Relaxed structures from a DFT study of these cases:
- bis(ethylcyclopentadienyl)ruthenium adsorbed on a full inhibitor layer of 1,2,4-triazole (bound by triazole → C2H3N3*; 3.8 per nm²) on bare Ru(0001)
- the reaction Ru(EtCp)2 → C14H17Ru* + H* (by C-H scission; Ru(EtCp)2 = bis(ethylcyclopentadienyl)ruthenium) at a full inhibitor layer of 1,2,4-triazole (bound by triazole → C2H3N3*; 3.8 per nm²) on bare Ru(0001)
- the reaction [C2H2N3]H* + Ru(EtCp)2 → [C2H2N3]Ru(EtCp)* + EtCpH (Ru(EtCp)2 = bis(ethylcyclopentadienyl)ruthenium) at a full inhibitor layer of 1,2,4-triazole (bound by triazole → C2H3N3*; 3.8 per nm²) on bare Ru(0001)
- bis(ethylcyclopentadienyl)ruthenium adsorbed on a full inhibitor layer of 1,2,4-triazole (bound by triazole → C2H3N3*; 3.8 per nm²), less one molecule per cell, on bare Ru(0001)
- the reaction Ru(EtCp)2 → C14H17Ru* + H* (by C-H scission; Ru(EtCp)2 = bis(ethylcyclopentadienyl)ruthenium) at a full inhibitor layer of 1,2,4-triazole (bound by triazole → C2H3N3*; 3.8 per nm²), less one molecule per cell, on bare Ru(0001)
- the reaction [C2H2N3]H* + Ru(EtCp)2 → [C2H2N3]Ru(EtCp)* + EtCpH (Ru(EtCp)2 = bis(ethylcyclopentadienyl)ruthenium) at a full inhibitor layer of 1,2,4-triazole (bound by triazole → C2H3N3*; 3.8 per nm²), less one molecule per cell, on bare Ru(0001)

They can include metastable forms and reference structures, such as a clean host or a free molecule. Learned potentials proposed many of the starting structures, and made any amorphous part.

A slab (C26H36N18Ru101), relaxed in r2SCAN+rVV10 with the first 50 atoms held:
181
Lattice="13.485 0 0 -6.7425 11.6784 0 0 0 30" pbc="T T F"
Ru 0 1.557 6
Ru 2.697 1.557 6
Ru 5.394 1.557 6
Ru 8.091 1.557 6
Ru 10.788 1.557 6
Ru -1.349 3.893 6
Ru 1.348 3.893 6
Ru 4.045 3.893 6
Ru 6.742 3.893 6
Ru 9.439 3.893 6
Ru -2.697 6.229 6
Ru 0 6.229 6
Ru 2.697 6.229 6
Ru 5.394 6.229 6
Ru 8.091 6.229 6
Ru -4.046 8.564 6
Ru -1.349 8.564 6
Ru 1.348 8.564 6
Ru 4.045 8.564 6
Ru 6.742 8.564 6
Ru -5.394 10.9 6
Ru -2.697 10.9 6
Ru 0 10.9 6
Ru 2.697 10.9 6
Ru 5.394 10.9 6
Ru 1.348 0.779 8.126
Ru 4.045 0.779 8.126
Ru 6.742 0.779 8.126
Ru 9.439 0.779 8.126
Ru 12.136 0.779 8.126
Ru 0 3.114 8.126
Ru 2.697 3.114 8.126
Ru 5.394 3.114 8.126
Ru 8.091 3.114 8.126
Ru 10.788 3.114 8.126
Ru -1.349 5.45 8.126
Ru 1.348 5.45 8.126
Ru 4.045 5.45 8.126
Ru 6.742 5.45 8.126
Ru 9.439 5.45 8.126
Ru -2.697 7.786 8.126
Ru 0 7.786 8.126
Ru 2.697 7.786 8.126
Ru 5.394 7.786 8.126
Ru 8.091 7.786 8.126
Ru -4.046 10.121 8.126
Ru -1.349 10.121 8.126
Ru 1.348 10.121 8.126
Ru 4.045 10.121 8.126
Ru 6.742 10.121 8.126
Ru -0.007 1.548 10.224
Ru 10.776 1.563 10.238
Ru -1.366 3.873 10.24
Ru 1.341 3.902 10.222
Ru 4.039 3.907 10.239
Ru 6.739 3.901 10.244
Ru 0.007 6.243 10.235
Ru 5.399 6.234 10.24
Ru 2.709 6.255 10.244
Ru 4.048 8.543 10.233
Ru -1.362 8.578 10.246
Ru 2.68 10.909 10.241
Ru 5.397 10.898 10.224
Ru 5.392 1.548 10.265
Ru 8.073 1.548 10.264
Ru 2.698 1.553 10.254
Ru 9.45 3.883 10.257
Ru -2.682 6.23 10.259
Ru 8.097 6.24 10.25
Ru -4.046 8.56 10.255
Ru 1.365 8.571 10.27
Ru 6.742 8.562 10.263
Ru -5.377 10.882 10.256
Ru -2.691 10.903 10.253
Ru -0.01 10.902 10.25
Ru 2.66 3.119 12.249
Ru 1.333 0.743 12.259
Ru 9.414 0.731 12.318
Ru 12.101 0.798 12.28
Ru 0 3.11 12.298
Ru 8.088 3.124 12.269
Ru 5.375 3.163 12.269
Ru -1.292 5.407 12.292
Ru 1.323 5.422 12.273
Ru 4.059 5.45 12.331
Ru 9.461 5.418 12.274
Ru 6.788 5.489 12.293
Ru 8.092 7.723 12.34
Ru -2.657 7.788 12.328
Ru -0.021 7.819 12.274
Ru -1.339 10.148 12.285
Ru 4.03 10.097 12.254
Ru 1.341 10.181 12.332
Ru 6.76 10.181 12.298
Ru 3.979 0.808 12.376
Ru 6.673 0.861 12.396
Ru 10.745 3.108 12.369
Ru 2.623 7.764 12.404
Ru 5.351 7.84 12.356
Ru -4.06 10.072 12.355
N 0.378 4.559 13.844
N 7.537 6.632 14.145
N 2.138 11.388 14.142
N 2.099 2.949 14.235
N -6.313 11.071 14.242
N 12.168 0.872 14.326
N 6.772 1.385 14.324
N 5.473 3.335 14.324
N 9.285 5.156 14.319
N -0.058 7.714 14.323
N 5.36 8.14 14.345
N 3.925 9.966 14.299
N 3.479 1.105 14.402
N 10.641 3.247 14.369
N 4.258 5.282 14.371
N 2.278 7.534 14.354
N -2.345 7.847 14.366
N -4.282 9.9 14.355
C 0.833 3.48 14.481
H 6.756 7.112 14.636
H 8.142 0.227 14.651
H 11.608 1.575 14.823
C 13.073 0.188 14.94
C 2.626 1.936 14.943
C 6.224 2.358 14.944
C 8.3 5.827 14.879
H 3.849 6.037 14.921
H -3.152 8.113 14.928
C -5.283 10.424 14.928
C 2.958 10.635 14.876
C 9.989 4.148 14.982
C 4.906 4.344 14.998
C 1.161 7.563 14.962
C -1.207 7.775 15
C 4.689 9.019 14.965
H 3.831 0.411 15.053
H 0.259 3.058 15.312
H 0.142 10.076 15.651
H 8.077 5.684 15.941
H -2.541 10.13 15.908
H 13.21 0.264 16.025
H 2.319 1.806 15.986
H 6.328 2.451 16.037
H -5.388 10.415 16.027
H 2.795 10.54 15.953
H 9.925 4.178 16.08
H 5.003 4.363 16.089
H 1.108 7.462 16.056
H -1.176 7.821 16.091
H 4.665 9.074 16.063
C -0.408 10.639 16.391
C -1.828 10.665 16.525
C 0.144 11.512 17.373
H 7.935 0.049 17.523
C -2.148 11.567 17.59
H 2.202 9.162 17.686
H 3.599 0.118 17.941
C 5.815 0.417 18.125
H 0.029 7.174 18.056
H 2.437 7.485 18.167
Ru -0.958 9.928 18.388
H -2.602 7.507 18.53
C 2.57 8.52 18.489
H 3.642 8.689 18.609
H 6.021 2.439 18.731
C -0.401 7.849 18.78
C -1.797 8.019 19.035
C 5.963 1.448 19.2
H 6.924 1.295 19.7
C 0.333 8.707 19.662
H 3.878 1.689 19.761
C 1.822 8.808 19.785
C -1.936 8.978 20.085
H 2.072 9.81 20.145
C 4.836 1.446 20.224
H -2.867 9.322 20.511
C -0.626 9.398 20.47
H 2.16 8.111 20.562
H 4.741 0.463 20.688
H 5.018 2.184 21.007
H -0.389 10.114 21.243

A slab (C26H36N18Ru101), relaxed in r2SCAN+rVV10 with the first 50 atoms held:
181
Lattice="13.485 0 0 -6.7425 11.6784 0 0 0 30" pbc="T T F"
Ru 0 1.557 6
Ru 2.697 1.557 6
Ru 5.394 1.557 6
Ru 8.091 1.557 6
Ru 10.788 1.557 6
Ru -1.349 3.893 6
Ru 1.348 3.893 6
Ru 4.045 3.893 6
Ru 6.742 3.893 6
Ru 9.439 3.893 6
Ru -2.697 6.229 6
Ru 0 6.229 6
Ru 2.697 6.229 6
Ru 5.394 6.229 6
Ru 8.091 6.229 6
Ru -4.046 8.564 6
Ru -1.349 8.564 6
Ru 1.348 8.564 6
Ru 4.045 8.564 6
Ru 6.742 8.564 6
Ru -5.394 10.9 6
Ru -2.697 10.9 6
Ru 0 10.9 6
Ru 2.697 10.9 6
Ru 5.394 10.9 6
Ru 1.348 0.779 8.126
Ru 4.045 0.779 8.126
Ru 6.742 0.779 8.126
Ru 9.439 0.779 8.126
Ru 12.136 0.779 8.126
Ru 0 3.114 8.126
Ru 2.697 3.114 8.126
Ru 5.394 3.114 8.126
Ru 8.091 3.114 8.126
Ru 10.788 3.114 8.126
Ru -1.349 5.45 8.126
Ru 1.348 5.45 8.126
Ru 4.045 5.45 8.126
Ru 6.742 5.45 8.126
Ru 9.439 5.45 8.126
Ru -2.697 7.786 8.126
Ru 0 7.786 8.126
Ru 2.697 7.786 8.126
Ru 5.394 7.786 8.126
Ru 8.091 7.786 8.126
Ru -4.046 10.121 8.126
Ru -1.349 10.121 8.126
Ru 1.348 10.121 8.126
Ru 4.045 10.121 8.126
Ru 6.742 10.121 8.126
Ru -0.006 1.548 10.225
Ru 10.776 1.563 10.238
Ru -1.366 3.873 10.24
Ru 1.341 3.902 10.222
Ru 4.038 3.906 10.239
Ru 6.739 3.901 10.244
Ru 0.007 6.243 10.235
Ru 5.399 6.234 10.241
Ru 8.097 6.24 10.25
Ru 2.71 6.254 10.244
Ru 4.048 8.543 10.233
Ru -1.362 8.577 10.245
Ru -0.01 10.902 10.249
Ru 2.68 10.909 10.241
Ru 5.396 10.898 10.223
Ru 5.391 1.549 10.265
Ru 8.073 1.548 10.264
Ru 2.697 1.552 10.255
Ru 9.449 3.883 10.258
Ru -2.682 6.229 10.26
Ru -4.046 8.56 10.255
Ru 1.366 8.571 10.269
Ru 6.741 8.562 10.263
Ru -5.377 10.882 10.256
Ru -2.691 10.903 10.252
Ru 2.66 3.117 12.249
Ru 1.331 0.739 12.263
Ru 9.414 0.731 12.319
Ru 12.101 0.799 12.279
Ru -0.001 3.11 12.298
Ru 8.088 3.124 12.268
Ru 5.376 3.163 12.269
Ru -1.291 5.406 12.293
Ru 1.324 5.422 12.274
Ru 4.06 5.448 12.332
Ru 9.461 5.419 12.274
Ru 6.788 5.49 12.293
Ru 8.092 7.723 12.34
Ru -2.656 7.788 12.328
Ru -0.02 7.819 12.272
Ru -1.339 10.148 12.284
Ru 4.03 10.098 12.255
Ru 1.341 10.182 12.333
Ru 6.759 10.179 12.296
Ru 3.979 0.808 12.376
Ru 6.673 0.86 12.394
Ru 10.744 3.109 12.368
Ru 2.624 7.764 12.404
Ru 5.35 7.84 12.356
Ru -4.059 10.073 12.352
N 0.379 4.558 13.844
N 7.532 6.625 14.143
N 2.125 11.374 14.138
N 2.102 2.951 14.237
N -6.3 11.095 14.234
N 12.166 0.878 14.324
N 6.761 1.37 14.325
N 5.476 3.331 14.323
N 9.285 5.155 14.319
N -0.055 7.727 14.322
N 5.361 8.144 14.346
N 3.923 9.967 14.3
N 3.483 1.108 14.405
N 10.637 3.244 14.368
N 4.265 5.28 14.371
N 2.281 7.538 14.353
N -2.343 7.86 14.365
N -4.282 9.903 14.353
C 0.837 3.482 14.483
H 8.13 0.216 14.647
H 6.753 7.107 14.635
H 11.6 1.577 14.82
C 13.076 0.2 14.937
C 2.632 1.941 14.946
C 6.215 2.346 14.945
C 8.3 5.825 14.879
H 3.86 6.036 14.922
H -3.149 8.133 14.924
C -5.278 10.436 14.923
C 2.954 10.633 14.876
C 9.987 4.145 14.982
C 4.912 4.341 14.998
C 1.164 7.579 14.961
C -1.204 7.795 14.998
C 4.69 9.022 14.966
H 3.839 0.417 15.057
H 0.264 3.06 15.316
H 0.13 10.136 15.692
H 8.079 5.686 15.943
H -2.557 10.15 15.919
H 13.209 0.27 16.022
H 2.329 1.813 15.991
H 6.309 2.432 16.038
H -5.388 10.425 16.022
H 2.796 10.547 15.955
H 9.92 4.174 16.08
H 5.012 4.36 16.088
H 1.112 7.494 16.056
H -1.172 7.855 16.089
H 4.666 9.077 16.065
C -0.433 10.657 16.453
C -1.858 10.667 16.569
C 0.102 11.475 17.495
H 7.891 0 17.677
C -2.197 11.499 17.684
H 2.2 9.241 17.78
H 3.546 0.021 18.048
H 0.068 7.129 17.963
H 2.454 7.537 18.14
C 5.756 0.32 18.271
H 6.677 2.957 18.315
H -2.588 7.382 18.348
H 4.913 2.937 18.383
Ru -1.003 9.834 18.394
C 2.555 8.546 18.544
C -0.405 7.756 18.704
H 3.618 8.725 18.716
C -1.815 7.882 18.913
C 5.821 2.735 18.956
C 5.854 1.275 19.417
C 0.275 8.59 19.65
H 5.848 3.419 19.806
C 1.756 8.722 19.83
H 6.777 1.085 19.972
C -2.017 8.789 20
H 5.027 1.09 20.11
H 1.966 9.703 20.268
H -2.971 9.101 20.397
C -0.732 9.223 20.453
H 2.089 7.981 20.568
H -0.543 9.924 21.254

A slab (C12H18N18Ru100), relaxed in r2SCAN+rVV10 with the first 50 atoms held:
148
Lattice="13.485 0 0 -6.7425 11.6784 0 0 0 25" pbc="T T F"
Ru 0 1.557 6
Ru 2.697 1.557 6
Ru 5.394 1.557 6
Ru 8.091 1.557 6
Ru 10.788 1.557 6
Ru -1.349 3.893 6
Ru 1.348 3.893 6
Ru 4.045 3.893 6
Ru 6.742 3.893 6
Ru 9.439 3.893 6
Ru -2.697 6.229 6
Ru 0 6.229 6
Ru 2.697 6.229 6
Ru 5.394 6.229 6
Ru 8.091 6.229 6
Ru -4.046 8.564 6
Ru -1.349 8.564 6
Ru 1.348 8.564 6
Ru 4.045 8.564 6
Ru 6.742 8.564 6
Ru -5.394 10.9 6
Ru -2.697 10.9 6
Ru 0 10.9 6
Ru 2.697 10.9 6
Ru 5.394 10.9 6
Ru 1.348 0.779 8.126
Ru 4.045 0.779 8.126
Ru 6.742 0.779 8.126
Ru 9.439 0.779 8.126
Ru 12.136 0.779 8.126
Ru 0 3.114 8.126
Ru 2.697 3.114 8.126
Ru 5.394 3.114 8.126
Ru 8.091 3.114 8.126
Ru 10.788 3.114 8.126
Ru -1.349 5.45 8.126
Ru 1.348 5.45 8.126
Ru 4.045 5.45 8.126
Ru 6.742 5.45 8.126
Ru 9.439 5.45 8.126
Ru -2.697 7.786 8.126
Ru 0 7.786 8.126
Ru 2.697 7.786 8.126
Ru 5.394 7.786 8.126
Ru 8.091 7.786 8.126
Ru -4.046 10.121 8.126
Ru -1.349 10.121 8.126
Ru 1.348 10.121 8.126
Ru 4.045 10.121 8.126
Ru 6.742 10.121 8.126
Ru -0.001 1.554 10.226
Ru 10.773 1.564 10.232
Ru -1.363 3.873 10.245
Ru 1.345 3.898 10.225
Ru 4.041 3.899 10.239
Ru 9.442 3.873 10.24
Ru 0.003 6.237 10.232
Ru 5.4 6.236 10.24
Ru 2.705 6.257 10.238
Ru 4.052 8.545 10.241
Ru -1.367 8.573 10.242
Ru 2.684 10.904 10.238
Ru 5.393 10.896 10.233
Ru 2.702 1.55 10.251
Ru 5.39 1.559 10.261
Ru 8.086 1.567 10.252
Ru 6.749 3.898 10.265
Ru -2.684 6.226 10.255
Ru 8.088 6.237 10.254
Ru -4.047 8.558 10.253
Ru 1.364 8.566 10.257
Ru 6.735 8.563 10.272
Ru -5.382 10.886 10.257
Ru -2.695 10.902 10.252
Ru -0.02 10.905 10.267
Ru 2.671 3.11 12.25
Ru 1.342 0.736 12.266
Ru 9.426 0.729 12.313
Ru 6.729 0.771 12.305
Ru 12.118 0.819 12.268
Ru 0.009 3.119 12.303
Ru 5.381 3.183 12.294
Ru -1.3 5.415 12.284
Ru 1.323 5.417 12.273
Ru 9.444 5.415 12.268
Ru 4.031 5.465 12.311
Ru 6.787 5.502 12.314
Ru 8.088 7.732 12.337
Ru -2.661 7.784 12.327
Ru -0.021 7.812 12.27
Ru -4.06 10.081 12.347
Ru -1.342 10.14 12.283
Ru 1.306 10.132 12.272
Ru 4.011 10.117 12.264
Ru 6.758 10.183 12.304
Ru 4.015 0.807 12.386
Ru 8.032 3.058 12.359
Ru 10.747 3.128 12.371
Ru 2.619 7.77 12.398
Ru 5.344 7.852 12.377
N 0.451 4.553 13.881
N 2.175 2.945 14.248
N 7.535 6.638 14.153
N -6.228 11.188 14.214
N 9.359 0.306 14.332
N 12.255 0.985 14.305
N 7.642 2.557 14.291
N 5.55 3.608 14.326
N 9.352 5.245 14.318
N -0.053 7.782 14.324
N 5.317 8.213 14.345
N 3.931 10.101 14.314
N 3.574 1.116 14.426
N 10.756 3.377 14.356
N 4.093 5.37 14.356
N 2.279 7.611 14.353
N -2.337 7.981 14.355
N -4.252 9.935 14.357
C 0.936 3.511 14.535
H 6.775 7.125 14.661
H 11.699 1.697 14.795
C 13.158 0.304 14.919
H 8.831 1.008 14.863
C 6.613 2.967 14.929
C 8.373 5.906 14.892
H 3.611 6.108 14.873
H -3.126 8.389 14.867
C -5.24 10.492 14.917
C 2.715 1.947 14.963
C 10.113 4.279 14.976
C 4.851 4.536 14.994
C 1.165 7.659 14.965
C -1.198 7.937 14.989
C 4.656 9.115 14.957
C 3.23 11.025 14.974
H 3.877 0.388 15.062
H 0.392 3.113 15.399
H -0.187 0.381 16.003
H 2.405 1.82 16.005
H 6.543 2.849 16.023
H 8.213 5.819 15.971
H -5.378 10.465 16.011
H 10.094 4.333 16.074
H 4.978 4.606 16.079
H 1.117 7.591 16.063
H -1.163 8.065 16.075
H 4.645 9.162 16.057
H 3.182 10.968 16.065

A slab (C26H36N18Ru101), relaxed in r2SCAN+rVV10 with the first 50 atoms held:
181
Lattice="13.485 0 0 -6.7425 11.6784 0 0 0 30" pbc="T T F"
Ru 0 1.557 6
Ru 2.697 1.557 6
Ru 5.394 1.557 6
Ru 8.091 1.557 6
Ru 10.788 1.557 6
Ru -1.349 3.893 6
Ru 1.348 3.893 6
Ru 4.045 3.893 6
Ru 6.742 3.893 6
Ru 9.439 3.893 6
Ru -2.697 6.229 6
Ru 0 6.229 6
Ru 2.697 6.229 6
Ru 5.394 6.229 6
Ru 8.091 6.229 6
Ru -4.046 8.564 6
Ru -1.349 8.564 6
Ru 1.348 8.564 6
Ru 4.045 8.564 6
Ru 6.742 8.564 6
Ru -5.394 10.9 6
Ru -2.697 10.9 6
Ru 0 10.9 6
Ru 2.697 10.9 6
Ru 5.394 10.9 6
Ru 1.348 0.779 8.126
Ru 4.045 0.779 8.126
Ru 6.742 0.779 8.126
Ru 9.439 0.779 8.126
Ru 12.136 0.779 8.126
Ru 0 3.114 8.126
Ru 2.697 3.114 8.126
Ru 5.394 3.114 8.126
Ru 8.091 3.114 8.126
Ru 10.788 3.114 8.126
Ru -1.349 5.45 8.126
Ru 1.348 5.45 8.126
Ru 4.045 5.45 8.126
Ru 6.742 5.45 8.126
Ru 9.439 5.45 8.126
Ru -2.697 7.786 8.126
Ru 0 7.786 8.126
Ru 2.697 7.786 8.126
Ru 5.394 7.786 8.126
Ru 8.091 7.786 8.126
Ru -4.046 10.121 8.126
Ru -1.349 10.121 8.126
Ru 1.348 10.121 8.126
Ru 4.045 10.121 8.126
Ru 6.742 10.121 8.126
Ru -0.006 1.547 10.219
Ru 10.773 1.562 10.235
Ru -1.368 3.872 10.236
Ru 1.351 3.897 10.215
Ru 4.049 3.898 10.241
Ru 9.44 3.869 10.242
Ru -2.687 6.226 10.245
Ru 0 6.234 10.214
Ru 5.403 6.236 10.241
Ru 2.713 6.261 10.232
Ru 4.054 8.548 10.247
Ru -1.372 8.581 10.234
Ru 2.687 10.9 10.249
Ru 5.386 10.892 10.239
Ru 2.708 1.561 10.252
Ru 5.387 1.562 10.265
Ru 8.089 1.567 10.255
Ru 6.746 3.894 10.274
Ru 8.085 6.236 10.256
Ru -4.048 8.565 10.257
Ru 1.368 8.565 10.253
Ru 6.735 8.562 10.271
Ru -5.38 10.882 10.258
Ru -2.703 10.903 10.26
Ru -0.024 10.897 10.251
Ru 1.352 0.771 12.237
Ru 1.317 5.425 12.239
Ru -0.027 7.772 12.249
Ru 9.442 0.744 12.325
Ru 6.733 0.781 12.278
Ru 12.135 0.81 12.271
Ru 0.007 3.107 12.273
Ru 2.663 3.131 12.255
Ru 5.385 3.176 12.321
Ru -1.29 5.404 12.273
Ru 9.453 5.418 12.262
Ru 4.025 5.465 12.301
Ru 6.786 5.499 12.318
Ru 8.091 7.729 12.343
Ru -2.666 7.763 12.314
Ru 1.291 10.139 12.287
Ru 4.007 10.12 12.274
Ru 6.757 10.195 12.31
Ru 3.984 0.866 12.413
Ru 8.046 3.083 12.372
Ru 10.756 3.131 12.374
Ru 2.617 7.759 12.401
Ru 5.339 7.851 12.389
Ru -4.107 10.033 12.396
Ru -1.257 10.133 12.359
H -2.64 10.881 13.176
N 0.328 4.612 13.803
N 2.038 3.015 14.238
N 7.537 6.621 14.156
C -0.195 10.408 14.249
N 12.348 0.959 14.303
N 7.787 2.865 14.346
N 10.816 3.417 14.35
N 5.588 3.675 14.346
N 9.392 5.275 14.311
N 4.051 5.373 14.34
N -0.086 7.488 14.284
N 2.252 7.496 14.347
H 0.872 10.027 14.279
N 3.933 10.122 14.324
N 7.089 10.893 14.299
N 9.53 0.443 14.365
N 3.336 1.116 14.43
N -2.366 7.707 14.35
N 5.265 8.19 14.355
N -4.368 9.719 14.41
C 0.777 3.562 14.473
H 7.048 0.789 14.729
H 6.782 7.099 14.674
H -0.736 9.6 14.738
H 11.853 1.711 14.793
H 3.537 6.107 14.838
C 13.139 0.162 14.949
H 9.17 1.212 14.933
C 2.461 1.955 14.932
C 8.406 5.917 14.891
C 1.126 7.379 14.93
H -3.165 7.967 14.926
H 3.489 0.319 15.042
C 6.743 3.23 14.969
C 10.173 4.321 14.968
C 4.844 4.589 14.992
C -1.233 7.531 14.966
C 4.633 9.113 14.966
C -5.384 10.221 14.979
C 3.383 11.142 14.991
C -0.252 11.624 15.158
H 5.468 0.309 15.261
H 0.2 3.159 15.312
H 2.031 1.77 15.917
H 13.292 0.268 16.029
H 8.265 5.842 15.974
H 1.065 7.185 16.013
H 6.716 3.242 16.072
H 10.167 4.386 16.066
H 4.975 4.695 16.074
H -1.189 7.481 16.053
H 4.629 9.167 16.065
H -5.521 10.158 16.073
H 3.458 11.155 16.08
H 1.439 9.445 16.332
C 0.337 11.386 16.524
C 1.182 10.304 16.933
H -3.088 9.663 17.234
H 2.479 0.11 17.378
H 3.965 1.061 17.438
C 7.033 0.633 17.618
H 6.475 1.558 17.63
C 3.065 0.794 17.998
H -1.441 7.643 17.963
C -2.509 9.614 18.147
H 2.473 1.698 18.155
C 1.678 10.578 18.246
Ru -0.479 10.404 18.347
C -1.624 8.55 18.516
C 7.867 0.146 18.672
H 2.347 9.95 18.816
C -2.485 10.592 19.197
C 3.427 0.149 19.324
H 8.043 0.631 19.621
C -1.049 8.864 19.782
H -4.237 11.575 19.865
H 3.962 0.866 19.953
C -1.579 10.119 20.2
H -0.337 8.259 20.323
H -1.341 10.638 21.117

A slab (C26H36N18Ru101), relaxed in r2SCAN+rVV10 with the first 50 atoms held:
181
Lattice="13.485 0 0 -6.7425 11.6784 0 0 0 30" pbc="T T F"
Ru 0 1.557 6
Ru 2.697 1.557 6
Ru 5.394 1.557 6
Ru 8.091 1.557 6
Ru 10.788 1.557 6
Ru -1.349 3.893 6
Ru 1.348 3.893 6
Ru 4.045 3.893 6
Ru 6.742 3.893 6
Ru 9.439 3.893 6
Ru -2.697 6.229 6
Ru 0 6.229 6
Ru 2.697 6.229 6
Ru 5.394 6.229 6
Ru 8.091 6.229 6
Ru -4.046 8.564 6
Ru -1.349 8.564 6
Ru 1.348 8.564 6
Ru 4.045 8.564 6
Ru 6.742 8.564 6
Ru -5.394 10.9 6
Ru -2.697 10.9 6
Ru 0 10.9 6
Ru 2.697 10.9 6
Ru 5.394 10.9 6
Ru 1.348 0.779 8.126
Ru 4.045 0.779 8.126
Ru 6.742 0.779 8.126
Ru 9.439 0.779 8.126
Ru 12.136 0.779 8.126
Ru 0 3.114 8.126
Ru 2.697 3.114 8.126
Ru 5.394 3.114 8.126
Ru 8.091 3.114 8.126
Ru 10.788 3.114 8.126
Ru -1.349 5.45 8.126
Ru 1.348 5.45 8.126
Ru 4.045 5.45 8.126
Ru 6.742 5.45 8.126
Ru 9.439 5.45 8.126
Ru -2.697 7.786 8.126
Ru 0 7.786 8.126
Ru 2.697 7.786 8.126
Ru 5.394 7.786 8.126
Ru 8.091 7.786 8.126
Ru -4.046 10.121 8.126
Ru -1.349 10.121 8.126
Ru 1.348 10.121 8.126
Ru 4.045 10.121 8.126
Ru 6.742 10.121 8.126
Ru -0.005 1.549 10.223
Ru 10.778 1.564 10.233
Ru -1.369 3.877 10.239
Ru 1.349 3.901 10.218
Ru 4.045 3.898 10.243
Ru 9.438 3.868 10.247
Ru -2.689 6.226 10.25
Ru -0.002 6.237 10.221
Ru 5.404 6.235 10.241
Ru 2.714 6.258 10.23
Ru 4.057 8.545 10.246
Ru -1.374 8.577 10.232
Ru 1.367 8.556 10.249
Ru -0.024 10.893 10.232
Ru 2.692 10.901 10.242
Ru 5.389 10.894 10.238
Ru 2.706 1.564 10.254
Ru 5.384 1.564 10.265
Ru 8.091 1.571 10.252
Ru 6.747 3.892 10.275
Ru 8.085 6.235 10.259
Ru -4.048 8.563 10.26
Ru 6.738 8.561 10.272
Ru -5.379 10.885 10.258
Ru -2.7 10.901 10.263
Ru 1.351 0.777 12.24
Ru 1.313 5.441 12.245
Ru 1.32 10.116 12.25
Ru 9.452 0.743 12.317
Ru 6.735 0.752 12.269
Ru 12.135 0.809 12.274
Ru 0.002 3.111 12.274
Ru 2.653 3.141 12.264
Ru 5.378 3.175 12.314
Ru -1.29 5.413 12.286
Ru 9.447 5.411 12.27
Ru 4.026 5.465 12.303
Ru 6.785 5.495 12.319
Ru 8.09 7.725 12.349
Ru -2.661 7.766 12.321
Ru -0.027 7.796 12.262
Ru 4.015 10.119 12.27
Ru 6.756 10.198 12.31
Ru 3.97 0.874 12.412
Ru 8.034 3.066 12.385
Ru 10.751 3.129 12.379
Ru 2.618 7.76 12.395
Ru 5.343 7.849 12.388
Ru -4.112 10.031 12.394
Ru -1.261 10.139 12.351
H -2.662 10.883 13.158
N 0.302 4.649 13.801
H 7.021 0.234 14.123
C -0.143 10.855 14.091
N 7.517 6.601 14.157
N 12.332 0.941 14.308
N 2.002 3.044 14.254
N 5.546 3.629 14.341
N 9.366 5.247 14.321
N 4.054 5.37 14.344
N 2.265 7.577 14.347
N -0.07 7.675 14.318
N 3.925 10.103 14.32
H 0.784 10.243 14.277
N 7.065 10.868 14.307
N 9.52 0.418 14.352
N 3.264 1.119 14.42
N 7.721 2.748 14.363
N 10.79 3.39 14.36
N -2.36 7.739 14.358
N 5.26 8.176 14.353
N -4.378 9.72 14.404
C 0.738 3.593 14.474
H 6.758 7.078 14.671
H 11.825 1.684 14.799
H 9.092 1.163 14.904
C 2.409 1.971 14.938
C 8.372 5.883 14.896
H 3.562 6.108 14.853
H -3.177 7.95 14.928
C 13.11 0.135 14.956
H 3.393 0.307 15.016
C 6.665 3.107 14.973
C 10.139 4.288 14.979
C 4.827 4.558 14.99
C 1.148 7.561 14.958
C -1.222 7.654 14.987
C 4.611 9.087 14.964
C -5.394 10.214 14.981
C 3.318 11.091 14.986
H 0.148 3.189 15.303
H 5.183 0.072 15.365
H -1.66 10.001 15.44
C -0.963 10.839 15.398
H 1.984 1.781 15.929
H 13.251 0.232 16.038
H 8.213 5.791 15.975
H 6.591 3.053 16.072
H 10.122 4.345 16.077
H 4.959 4.654 16.073
H 1.102 7.453 16.052
H -1.194 7.591 16.077
H 4.583 9.125 16.063
H -5.514 10.161 16.077
H 3.29 11.049 16.079
H 7.624 1.2 16.44
C -0.128 10.891 16.642
C 7.463 0.306 17.025
H 3.146 0.083 17.499
H 4.45 2.443 17.519
H -0.604 8.989 17.728
C -0.058 9.92 17.694
H 6.03 4.17 18.229
C 8.042 0.011 18.298
C 3.742 0.475 18.313
C 4.437 1.724 18.327
Ru 5.87 0.1 18.479
H 7.386 3.064 18.461
C 0.812 10.412 18.717
H 8.722 0.644 18.85
C 6.705 3.745 18.975
H 7.286 4.568 19.397
C 5.135 1.841 19.577
H 1.056 9.91 19.641
C -2.741 11.489 19.552
H -3.114 10.518 19.843
C 5.934 3.01 20.065
C 4.855 0.653 20.328
H 5.257 3.714 20.565
H 6.627 2.656 20.833
H 5.242 0.433 21.312
